Relaxed surfaces of CaZn3O4 (Pmn21)

Miller indices refer to the conventional cell with roughly a = 3.4 Å, b = 11.8 Å, c = 5.2 Å. A slab's termination, or an adsorbate's site, needn't be the most stable one. Unless it was free, the lattice is the bulk crystal's, which may come from another functional.

A (100) slab (8 Ca, 32 O and 24 Zn atoms), relaxed in r2SCAN:
64
Lattice="5.0676 0 0 0 11.8844 0 0 0 26.9335" pbc="T T F"
Ca 2.678 0.423 7.111
O 0.402 0.51 7.242
O 3.117 7.89 7.479
O 0.582 5.815 7.625
Zn 4.922 7.535 7.79
Zn 2.379 6.222 7.917
Zn 0.006 1.966 8.362
O 3.135 1.957 8.511
O 2.845 10.875 8.809
Ca 0.155 10.909 8.9
Zn 2.577 8.972 9.031
O 0.601 8.74 9.067
Zn 0.028 5.119 9.365
O 3.127 5.257 9.415
O 0.615 3.286 9.576
Zn 2.588 3.406 9.64
Ca 2.725 0.535 10.53
O 0.292 0.51 10.656
Zn 0.035 8.041 10.825
O 3.123 8.191 10.793
O 0.593 6.156 10.956
Zn 2.562 6.312 11.02
Zn 0.031 2.412 11.282
O 3.136 2.583 11.372
O 0.6 9.069 12.351
Zn 2.58 9.265 12.373
O 2.851 11.206 12.5
Ca 0.167 11.237 12.598
Zn 0.038 5.339 12.661
O 3.136 5.503 12.7
O 0.598 3.457 12.837
Zn 2.576 3.624 12.89
Zn 0.042 8.261 14.044
O 3.132 8.428 14.096
O 0.602 6.382 14.233
Ca 2.701 0.647 14.335
Zn 2.572 6.546 14.272
O 0.317 0.679 14.434
Zn 0.046 2.62 14.561
O 3.134 2.815 14.583
O 0.602 9.301 15.562
Zn 2.565 9.473 15.652
Zn 0.029 5.573 15.914
O 3.127 5.729 15.978
O 0.589 3.694 16.14
Zn 2.569 3.844 16.108
O 2.826 11.375 16.277
Ca 0.192 11.349 16.403
Zn 0.055 8.479 17.293
O 3.148 8.598 17.358
O 0.593 6.628 17.518
Zn 2.562 6.765 17.568
Zn 0.043 2.913 17.902
O 3.135 3.144 17.866
Ca 2.689 0.975 18.033
O 0.311 1.009 18.125
O 0.601 9.928 18.423
Zn 2.54 9.918 18.572
Zn 4.913 5.663 19.016
Zn 2.388 4.349 19.144
O 3.116 6.07 19.308
O 0.583 3.994 19.454
O 2.936 11.374 19.691
Ca 0.144 11.462 19.822

A (110) slab (8 Ca, 32 O and 24 Zn atoms), relaxed in r2SCAN:
64
Lattice="5.0676 0 0 0 12.3623 0 0 0 28.0567" pbc="T T F"
Ca 0.133 12.063 7.686
O 2.927 11.907 7.754
Zn 2.504 10.185 8.362
O 0.562 6.695 8.54
O 0.581 10.158 8.515
Zn 2.36 6.87 8.948
Zn 0.046 8.431 9.13
O 3.144 8.582 9.16
O 0.603 3.582 9.35
Ca 2.676 0.445 9.795
O 0.307 0.486 9.751
Zn 2.38 3.793 9.83
Zn 0.031 5.36 9.834
O 3.152 5.515 10.029
Zn 0.052 2.215 10.607
O 3.157 2.364 10.774
O 0.626 8.73 11.048
Ca 0.181 10.921 10.959
Zn 2.57 8.978 11.089
O 2.835 10.937 11.083
O 0.61 5.666 11.763
Zn 2.561 5.861 11.939
Zn 0.06 7.466 12.366
O 3.147 7.665 12.421
O 0.607 2.481 12.506
Zn 2.576 2.627 12.632
Zn 0.047 4.295 13.044
O 3.143 4.443 13.147
O 0.315 11.546 13.211
Ca 2.699 11.513 13.274
Zn 0.052 1.053 13.749
O 3.145 1.251 13.852
O 0.611 7.831 14.205
Zn 2.586 8.029 14.308
Ca 0.165 9.931 14.782
O 2.849 9.898 14.846
O 0.609 4.639 14.909
Zn 2.581 4.787 15.012
Zn 0.042 6.455 15.425
O 0.613 1.417 15.636
O 3.141 6.601 15.55
Zn 2.594 1.616 15.691
Zn 0.027 3.221 16.118
O 3.144 3.416 16.293
Zn 0.036 0.104 16.967
O 3.16 0.352 17.009
O 0.302 10.507 16.973
Ca 2.714 10.524 17.098
O 0.623 6.718 17.283
Zn 2.586 6.867 17.45
O 0.618 3.567 18.028
Zn 2.565 3.722 18.223
Zn 4.914 5.289 18.226
Ca 0.142 8.637 18.261
O 2.841 8.596 18.306
O 3.137 5.5 18.706
O 0.61 0.5 18.897
Zn 2.58 0.651 18.927
Zn 4.894 2.212 19.109
O 3.096 2.387 19.516
O 3.114 11.286 19.542
Zn 5.038 11.259 19.695
O 0.393 9.537 20.302
Ca 2.666 9.382 20.371

A (120) slab (8 Ca, 32 O and 24 Zn atoms), relaxed in r2SCAN:
64
Lattice="5.0676 0 0 0 13.6962 0 0 0 25.2629" pbc="T T F"
Ca 2.632 1.649 7.302
O 0.401 1.638 7.43
O 0.603 7.983 7.823
O 0.628 4.739 7.918
O 0.612 11.266 7.913
Zn 2.461 11.417 8.153
Zn 2.401 8.096 8.25
Ca 0.113 13.336 8.282
O 2.844 13.302 8.264
Zn 2.419 4.816 8.395
Zn 0.065 3.062 8.699
Zn 0.058 6.383 8.72
Zn 0.06 9.616 8.66
O 3.155 9.763 8.826
O 3.129 3.11 8.884
O 3.167 6.477 8.936
O 0.3 13.536 10.541
Ca 2.658 13.547 10.54
O 0.605 9.542 10.615
O 0.6 3.075 10.661
O 0.618 6.332 10.681
Zn 2.572 3.159 10.802
Zn 2.557 9.726 10.771
Zn 2.569 6.452 10.868
Ca 0.134 11.518 11.488
O 2.825 11.525 11.516
Zn 0.04 1.454 11.627
Zn 0.058 4.712 11.62
Zn 0.057 7.969 11.598
O 3.145 4.798 11.73
O 3.143 8.115 11.73
O 3.138 1.594 11.789
O 0.609 1.352 13.533
O 0.611 4.668 13.533
O 0.604 7.872 13.474
Zn 2.592 4.754 13.643
Zn 2.574 8.012 13.635
Zn 2.591 1.497 13.665
O 0.291 11.638 13.747
Ca 2.668 11.644 13.775
Zn 0.035 3.014 14.395
Zn 0.038 6.308 14.461
Zn 0.024 13.437 14.491
O 3.152 3.134 14.582
O 3.134 6.392 14.601
O 3.139 13.621 14.648
Ca 0.124 9.616 14.723
O 2.833 9.626 14.722
O 0.634 2.989 16.327
O 0.595 6.356 16.379
O 0.621 13.4 16.437
Zn 2.592 3.084 16.543
Zn 2.599 6.405 16.564
Zn 2.594 13.547 16.603
Zn 4.953 4.651 16.868
Zn 4.935 1.37 17.012
Ca 2.647 9.826 16.981
O 0.31 9.861 16.999
Zn 4.995 11.745 17.11
O 3.162 4.727 17.344
O 3.137 1.483 17.44
O 3.146 11.897 17.35
O 2.935 7.829 17.833
Ca 0.098 7.817 17.961

A (130) slab (10 Ca, 40 O and 30 Zn atoms), relaxed in r2SCAN with the first 28 atoms held:
80
Lattice="5.0676 0 0 0 15.669 0 0 0 27.7513" pbc="T T F"
O 0.584 0.037 11.635
Zn 2.566 0.188 11.765
Zn 0.051 10.785 11.894
O 3.14 10.903 11.996
Zn 0.044 13.96 12.379
O 3.13 14.097 12.496
O 0.285 3.862 12.678
Ca 2.64 3.857 12.673
O 2.819 1.683 13.05
Ca 0.106 1.689 13.054
O 0.596 7.118 13.231
Zn 2.578 7.254 13.349
O 0.607 10.312 13.732
Zn 2.585 10.43 13.833
Zn 0.032 5.358 13.963
O 3.118 5.509 14.093
O 0.584 13.488 14.217
Zn 2.566 13.638 14.346
Zn 0.051 8.566 14.476
O 3.14 8.685 14.577
Zn 0.044 11.742 14.961
O 3.13 11.878 15.078
O 0.285 1.644 15.26
Ca 2.64 1.639 15.255
Ca 0.106 15.139 15.636
O 2.819 15.134 15.631
O 0.596 4.9 15.813
Zn 2.578 5.036 15.93
Ca 2.659 8.649 7.069
O 0.35 8.552 7.196
Ca 0.138 6.481 7.589
O 2.851 6.577 7.602
O 0.616 11.467 8.213
O 0.567 14.711 8.635
Zn 2.4 11.463 8.717
Zn 0.061 9.681 8.751
O 3.132 9.73 8.96
Zn 2.371 14.729 9.048
Zn 0.04 12.968 9.258
O 0.572 2.317 9.381
O 3.15 13.037 9.475
Zn 0.047 0.521 9.74
Zn 2.42 2.373 9.704
O 0.287 6.265 9.824
Ca 2.672 6.277 9.773
O 3.134 0.608 9.9
O 2.831 4.085 10.436
Ca 0.093 4.137 10.452
O 0.6 9.322 10.672
Zn 2.575 9.387 10.836
O 0.597 12.525 11.173
Zn 0.043 7.547 11.346
Zn 2.544 12.637 11.36
O 3.129 7.642 11.511
O 0.596 8.174 16.325
Zn 5.066 3.162 16.449
Zn 2.578 8.209 16.369
O 3.121 3.326 16.591
O 0.584 11.475 16.812
Zn 2.586 11.563 16.948
Zn 0.019 6.407 16.96
O 3.126 6.499 17.126
Zn 0.021 9.71 17.41
O 3.126 9.722 17.502
Ca 2.656 14.794 17.907
O 0.306 14.852 17.94
O 0.592 2.797 18.352
Zn 4.991 0.983 18.518
Zn 2.584 2.876 18.503
O 2.933 12.674 18.482
Ca 0.127 12.605 18.646
O 3.126 1.078 18.737
O 0.581 6.162 18.896
Zn 2.566 6.125 19.06
Zn 4.94 4.381 19.186
Zn 2.404 9.197 19.198
O 0.554 9.556 19.314
O 3.117 4.375 19.578
Zn 4.94 7.81 19.667
O 3.115 7.699 20.067
